Relaxed structures from a DFT study of interstitial H in amorphous Ga-Zn oxide (Ga:Zn = 1:1)

They can include metastable forms and reference structures, such as a clean host or a free molecule. Learned potentials proposed many of the starting structures, and made any amorphous part.

A periodic cell (Ga36HO90Zn36, charge -1), relaxed in HSE06:
163
Lattice="12.6973 0 0 0 12.6973 0 0 0 12.6973" pbc="T T T"
O 8.057 1.042 0.044
O 10.899 9.767 0.02
Zn 7.056 7.286 0.095
O 5.466 1.042 0.154
O 0.452 7.271 0.239
Zn 6.715 2.52 0.435
Zn 3.711 1.102 0.809
O 7.271 11.318 0.93
O 2.992 11.989 0.91
Ga 0.58 5.538 0.952
Zn 12.012 8.822 1.246
O 7.894 8.505 1.383
O 10.354 12.505 1.355
O 5.848 6.225 1.501
Ga 8.491 12.668 1.475
Ga 11.306 1.506 1.579
Zn 10.057 4.656 1.573
Zn 1.285 11.69 1.662
O 3.074 8.11 1.808
O 0.41 1.607 1.989
O 7.079 3.381 2.134
O 1.867 4.787 2.103
O 11.823 5.396 2.093
O 0.613 9.942 2.121
Ga 6.902 9.858 2.106
Zn 1.847 2.88 2.255
O 8.663 5.82 2.321
O 10.326 2.874 2.376
O 10.739 7.996 2.499
O 3.378 1.81 2.6
Ga 6.929 5.158 2.561
Zn 4.679 7.383 2.638
Ga 8.945 7.635 2.625
Ga 1.822 8.824 2.893
O 7.915 0.706 3.023
O 5.53 9.092 3.053
Ga 11.753 6.718 3.35
O 0.855 7.286 3.387
O 7.934 10.596 3.418
O 4.876 11.895 3.479
Ga 7.388 2.359 3.618
Ga 2.004 5.808 3.625
O 1.83 12.315 3.732
Ga 3.609 0.472 3.835
O 11.222 0.832 3.882
Zn 0.449 1.018 3.887
Zn 6.73 12.132 3.855
O 3.675 6.329 4.09
Ga 10.376 2.473 4.171
O 6.412 5.189 4.308
Zn 4.436 10.159 4.264
O 8.393 7.942 4.392
O 2.5 9.67 4.387
O 6.005 2.105 4.781
O 8.714 2.885 4.793
Zn 10.68 11.954 4.892
O 1.06 5.135 5.025
O 11.208 6.492 5.045
Ga 1.425 11.01 4.995
O 1.444 2.109 5.121
Ga 8.168 9.821 5.061
O 12.369 10.925 5.297
Zn 7.191 6.548 5.414
O 9.932 10.206 5.425
O 11.437 3.304 5.483
Zn 5.601 3.859 5.5
O 3.899 0.547 5.673
O 7.091 11.654 5.705
Ga 0.575 3.563 5.769
Zn 9.768 7.51 5.84
Ga 3.879 6.393 5.933
Zn 5.741 0.63 6.146
Zn 0.332 6.691 6.125
O 9.758 0.397 6.222
O 5.482 7.261 6.226
O 4.532 10.018 6.304
Zn 10.447 4.901 6.473
O 8.738 5.985 6.54
Ga 11.438 9.757 6.525
Zn 2.326 1.139 6.565
O 2.338 7.071 6.611
Zn 8.041 2.709 6.666
O 7.561 9.04 6.663
O 4.127 4.697 6.761
O 1.836 11.691 6.804
Zn 10.913 1.736 6.919
Ga 8.296 12.295 6.936
O 12.694 8.45 7.01
Ga 5.773 8.884 7.054
O 6.619 3.853 7.214
O 7.179 1.032 7.467
O 9.769 3.218 7.499
O 10.23 8.477 7.547
Ga 3.373 10.774 7.498
O 12.567 1.046 7.571
O 0.943 3.709 7.56
O 11.756 5.927 7.602
O 11.437 11.018 7.873
Ga 0.248 11.994 7.882
Zn 2.808 3.706 8.244
Ga 5.425 4.761 8.209
Zn 8.143 6.18 8.346
Ga 2.278 7.764 8.277
Ga 8.676 9.205 8.327
O 8.43 11.08 8.265
O 2.631 1.649 8.427
Ga 11.751 7.649 8.534
O 2.478 9.562 8.53
O 4.399 11.84 8.589
O 6.289 6.204 8.841
Zn 0.54 2.256 8.904
O 5.747 9.103 8.918
Zn 0.027 5.009 8.991
H 8.113 7.812 8.977
O 3.721 7.031 9.2
Ga 9.634 3.402 9.301
Zn 7.007 1.205 9.421
O 1.03 6.899 9.378
Ga 3.709 0.59 9.49
O 4.288 4.141 9.529
O 8.854 4.993 9.7
O 0.514 11.703 9.715
Ga 5.396 7.486 9.809
Zn 11.184 10.584 9.759
Zn 5.619 10.823 9.812
O 8.736 1.959 9.944
O 11.435 3.519 9.867
O 12.312 9.013 9.909
O 5.176 1.576 9.988
O 1.651 4.271 9.956
O 9.403 9.641 10.1
Zn 1.356 9.903 10.082
O 11.16 6.664 10.203
Zn 8.705 11.459 10.165
Zn 2.729 5.857 10.345
O 6.994 12.169 10.498
O 0.703 1.825 10.798
O 2.81 12.487 10.924
Ga 4.736 3.038 11.006
Ga 9.719 5.882 11.042
O 10.365 12.095 11.012
Zn 12.672 7.48 11.096
Ga 0.976 0.071 11.156
Zn 9.53 1.202 11.506
Ga 1.701 3.25 11.461
O 5.582 7.296 11.59
Ga 11.524 3.465 11.722
O 2.376 9.562 11.694
O 5.129 10.887 11.728
Zn 9.594 8.779 11.78
O 8.769 7.123 11.927
O 3.251 2.645 12.103
O 5.851 3.956 12.083
Ga 3.368 11.05 12.106
O 2.984 6.02 12.22
O 10.242 4.644 12.308
Ga 6.331 12.263 12.269
O 11.06 1.893 12.47
O 0.409 4.104 12.475
Zn 4.862 5.619 12.525
Ga 11.124 11.566 12.62
Zn 2.575 7.872 12.671
O 0.201 12.055 12.653

A periodic cell (Ga36HO90Zn36, charge -1), relaxed in r2SCAN:
163
Lattice="12.6973 0 0 0 12.6973 0 0 0 12.6973" pbc="T T T"
O 8.063 1.004 0.094
O 5.423 1.084 0.085
Zn 7.054 7.338 0.115
O 0.467 7.23 0.271
Zn 6.743 2.494 0.465
Zn 3.646 1.123 0.771
Ga 0.607 5.477 0.998
O 7.204 11.318 0.978
O 2.937 12.003 0.952
Zn 12.006 8.811 1.256
O 10.341 12.375 1.332
O 5.851 6.213 1.548
O 7.849 8.481 1.469
Ga 8.48 12.608 1.532
Ga 11.339 1.363 1.601
Zn 1.144 11.912 1.623
Zn 10.073 4.617 1.678
O 3.124 8.122 1.749
O 0.471 1.244 1.962
O 0.615 10.025 2.042
O 7.114 3.385 2.147
O 11.829 5.396 2.144
O 1.842 4.709 2.203
Ga 6.893 9.861 2.167
O 10.443 2.804 2.404
O 8.71 5.812 2.445
O 3.469 1.774 2.589
Ga 6.96 5.168 2.586
O 10.751 8.039 2.563
Zn 1.858 2.802 2.652
Zn 4.683 7.387 2.658
Ga 8.96 7.651 2.663
Ga 1.836 8.876 2.768
O 7.918 0.709 3.074
O 5.553 9.065 3.137
O 0.869 7.33 3.319
Ga 11.772 6.743 3.384
O 7.98 10.624 3.424
Ga 7.435 2.387 3.643
Ga 1.993 5.85 3.639
O 4.936 11.885 3.658
Ga 3.641 0.464 3.85
O 11.223 0.755 3.872
O 1.901 12.322 3.868
Zn 0.428 0.897 3.993
Zn 6.787 12.14 3.999
O 3.671 6.361 4.122
Ga 10.419 2.412 4.221
O 6.421 5.209 4.331
O 2.56 9.578 4.318
Zn 4.465 10.109 4.334
O 8.4 7.994 4.455
O 1.495 2.395 4.662
O 8.77 2.95 4.785
O 6.127 2.211 4.92
Ga 1.505 10.897 4.976
Zn 10.736 11.936 4.97
O 1.064 5.25 5.099
O 11.238 6.528 5.1
Ga 8.187 9.866 5.108
O 12.428 10.838 5.253
Zn 7.221 6.588 5.381
O 11.461 3.274 5.534
O 9.96 10.2 5.494
Zn 5.642 3.96 5.582
O 3.875 0.789 5.687
Ga 0.593 3.604 5.691
O 7.278 11.518 5.779
Zn 9.781 7.523 5.897
Ga 3.865 6.412 5.961
O 9.815 0.521 6.196
Zn 0.338 6.718 6.213
Zn 5.644 0.845 6.285
O 5.515 7.208 6.264
O 4.599 9.937 6.347
Zn 2.232 1.182 6.472
Zn 10.493 4.894 6.472
O 8.764 5.966 6.488
Ga 11.482 9.721 6.512
Zn 8.048 2.743 6.636
O 2.357 7.08 6.723
O 1.991 11.429 6.749
O 0.335 0.882 6.845
O 4.156 4.702 6.793
O 7.611 8.995 6.801
Ga 8.383 12.39 6.957
Zn 11.005 1.726 7.09
O 12.691 8.447 7.084
Ga 5.805 8.799 7.132
O 6.73 4.024 7.36
O 7.166 1.065 7.46
O 9.723 3.296 7.515
O 0.946 3.586 7.513
O 10.202 8.457 7.639
Ga 3.446 10.634 7.582
Ga 0.398 11.931 7.639
O 11.741 5.918 7.699
O 11.493 11.096 7.755
Zn 8.021 5.551 8.164
Ga 8.731 9.407 8.242
Zn 2.779 3.589 8.329
Ga 5.357 4.867 8.283
O 8.719 11.26 8.329
O 2.607 1.59 8.433
Ga 2.281 7.699 8.422
Ga 11.736 7.662 8.63
O 4.442 11.797 8.607
H 11.439 1.491 8.694
Zn 0.38 2.04 8.697
O 2.55 9.486 8.689
O 6.363 6.276 8.88
Zn 0.052 4.924 8.985
O 5.727 9.083 8.978
Ga 9.689 3.327 9.338
O 3.751 6.926 9.27
O 0.879 6.985 9.443
Ga 3.702 0.545 9.484
Zn 7.039 1.153 9.461
O 0.562 11.774 9.537
O 4.283 4.131 9.592
Zn 11.329 10.911 9.661
O 8.791 4.874 9.772
O 5.186 1.558 9.924
O 1.659 4.31 9.942
Ga 5.422 7.49 9.9
O 12.173 9.165 9.949
Zn 5.569 10.779 9.905
O 8.774 1.873 9.957
O 11.393 3.73 10
O 8.682 9.306 10.071
Zn 1.295 9.915 10.108
Zn 8.588 11.231 10.314
O 10.919 6.945 10.373
Zn 2.916 5.688 10.453
O 6.953 12.137 10.538
O 0.658 1.821 10.666
O 2.794 12.449 10.926
O 10.281 11.921 10.996
Ga 0.96 0.081 11.064
Ga 4.76 2.949 11.051
Ga 9.628 5.774 11.121
Zn 12.622 7.552 11.167
Ga 1.643 3.205 11.41
Zn 9.8 8.527 11.424
Zn 9.53 1.112 11.53
O 5.525 7.288 11.679
O 2.32 9.527 11.709
Ga 11.485 3.431 11.819
O 5.068 10.864 11.8
O 3.205 2.583 12.035
O 8.752 7.034 12.048
O 5.849 3.92 12.118
Ga 3.291 11.023 12.168
O 2.99 5.939 12.318
Ga 6.275 12.25 12.311
O 10.183 4.573 12.418
O 11.082 1.79 12.476
O 0.406 4.041 12.514
O 0.156 11.941 12.476
Zn 4.88 5.567 12.62
Zn 2.575 7.818 12.636
O 10.868 9.596 12.627
Ga 11.096 11.396 12.6

A periodic cell (Ga36HO90Zn36, charge -1), relaxed in HSE06:
163
Lattice="12.6973 0 0 0 12.6973 0 0 0 12.6973" pbc="T T T"
O 5.394 1.04 0.137
O 8.025 0.99 0.084
Zn 7.051 7.318 0.098
O 0.447 7.209 0.275
Zn 6.69 2.473 0.478
Zn 3.601 1.085 0.774
O 2.892 11.968 0.949
Ga 0.61 5.469 1.002
O 7.179 11.294 0.967
Zn 11.967 8.781 1.249
O 10.287 12.339 1.294
O 5.835 6.207 1.546
O 7.829 8.453 1.471
Zn 1.043 11.849 1.466
Ga 8.439 12.586 1.51
Ga 11.287 1.306 1.55
Zn 10.102 4.612 1.689
O 0.364 0.985 1.828
O 3.07 8.114 1.782
O 0.557 10.019 2.033
O 7.105 3.381 2.147
O 1.93 4.875 2.211
O 11.868 5.384 2.185
Ga 6.893 9.846 2.156
O 10.479 2.78 2.383
O 8.707 5.795 2.435
O 3.551 1.8 2.592
Ga 6.956 5.163 2.572
Zn 4.673 7.403 2.647
O 10.733 8.002 2.558
Ga 8.946 7.63 2.656
Zn 2.259 3.117 2.85
Ga 1.806 8.93 2.777
O 7.913 0.701 3.051
O 5.517 9.101 3.097
Ga 11.762 6.743 3.406
O 0.824 7.421 3.391
O 7.984 10.607 3.401
Ga 7.479 2.384 3.626
Ga 1.981 5.993 3.677
Zn 0.498 0.995 3.793
O 4.95 11.94 3.768
Ga 3.673 0.53 3.909
O 11.273 0.77 3.914
Zn 6.822 12.131 4.013
O 1.962 12.425 3.984
O 3.677 6.413 4.146
Ga 10.475 2.416 4.204
O 6.421 5.235 4.312
O 2.545 9.647 4.304
Zn 4.468 10.135 4.334
O 8.401 7.992 4.443
O 1.48 2.51 4.537
O 8.818 2.933 4.759
O 6.195 2.243 4.925
Ga 1.558 10.979 5.01
Zn 10.788 11.965 5.012
O 1.063 5.288 5.095
O 11.225 6.525 5.115
Ga 8.25 9.869 5.085
Zn 7.22 6.597 5.383
O 10.05 10.156 5.408
O 11.483 3.291 5.537
O 12.516 10.96 5.486
Zn 5.661 3.987 5.566
O 3.893 0.999 5.708
Ga 0.613 3.627 5.677
O 7.367 11.486 5.758
Zn 9.76 7.512 5.902
Ga 3.881 6.436 5.979
O 9.826 0.506 6.233
Zn 0.329 6.728 6.232
Zn 5.648 0.949 6.315
O 5.527 7.227 6.273
O 4.612 9.95 6.357
Zn 10.495 4.905 6.469
O 8.752 5.96 6.498
Zn 2.26 1.051 6.579
Zn 8.062 2.743 6.608
Ga 11.455 9.706 6.565
O 2.365 7.1 6.72
O 4.177 4.724 6.767
O 7.636 8.986 6.782
O 2.063 11.499 6.784
O 0.35 0.896 6.882
Ga 8.389 12.383 6.973
Zn 11.009 1.758 7.068
O 12.682 8.45 7.113
Ga 5.831 8.818 7.12
O 6.724 4.001 7.356
O 7.175 1.055 7.464
O 9.715 3.315 7.51
O 0.972 3.582 7.495
Ga 0.325 11.88 7.528
O 10.197 8.453 7.641
Ga 3.47 10.627 7.61
O 11.75 5.922 7.712
O 11.407 11.087 7.793
Zn 8.013 5.511 8.173
Ga 8.719 9.389 8.245
Zn 2.772 3.564 8.348
Ga 5.351 4.853 8.268
O 8.662 11.234 8.332
Ga 2.286 7.696 8.421
O 2.621 1.574 8.491
Ga 11.733 7.651 8.647
O 4.452 11.789 8.638
H 11.419 1.55 8.692
Zn 0.404 2.005 8.681
O 2.552 9.477 8.679
O 6.357 6.247 8.878
Zn 0.043 4.892 8.982
O 5.729 9.064 8.967
Ga 9.698 3.308 9.332
O 3.751 6.91 9.258
Ga 3.712 0.523 9.528
Zn 7.031 1.138 9.469
O 0.91 6.969 9.465
O 0.566 11.759 9.453
O 4.277 4.112 9.566
Zn 11.355 10.912 9.688
O 8.802 4.851 9.779
O 8.767 1.867 9.94
Ga 5.42 7.466 9.881
Zn 5.573 10.748 9.917
O 5.184 1.545 9.963
O 11.381 3.741 10.019
O 1.645 4.281 9.956
O 12.179 9.146 9.955
O 8.647 9.274 10.063
Zn 1.297 9.92 10.093
Zn 8.559 11.196 10.306
Zn 2.839 5.718 10.437
O 10.916 6.935 10.37
O 6.937 12.121 10.552
O 0.636 1.798 10.666
O 2.766 12.418 10.927
Ga 0.93 0.047 10.991
Ga 4.73 2.962 11.038
O 10.235 11.892 10.985
Ga 9.638 5.75 11.12
Zn 12.617 7.547 11.167
Ga 1.625 3.171 11.415
Zn 9.769 8.495 11.406
Zn 9.488 1.089 11.517
O 5.531 7.28 11.658
O 2.314 9.508 11.701
Ga 11.487 3.418 11.829
O 5.046 10.851 11.801
O 3.191 2.561 12.027
O 8.744 6.997 12.039
O 5.814 3.906 12.122
Ga 3.274 11.002 12.165
O 2.983 5.95 12.296
O 0.107 11.812 12.32
Ga 6.248 12.235 12.313
O 11.036 1.782 12.445
O 10.223 4.59 12.434
O 0.413 4.013 12.543
Zn 4.87 5.574 12.605
O 10.819 9.559 12.627
Ga 11.041 11.352 12.574
Zn 2.557 7.814 12.66
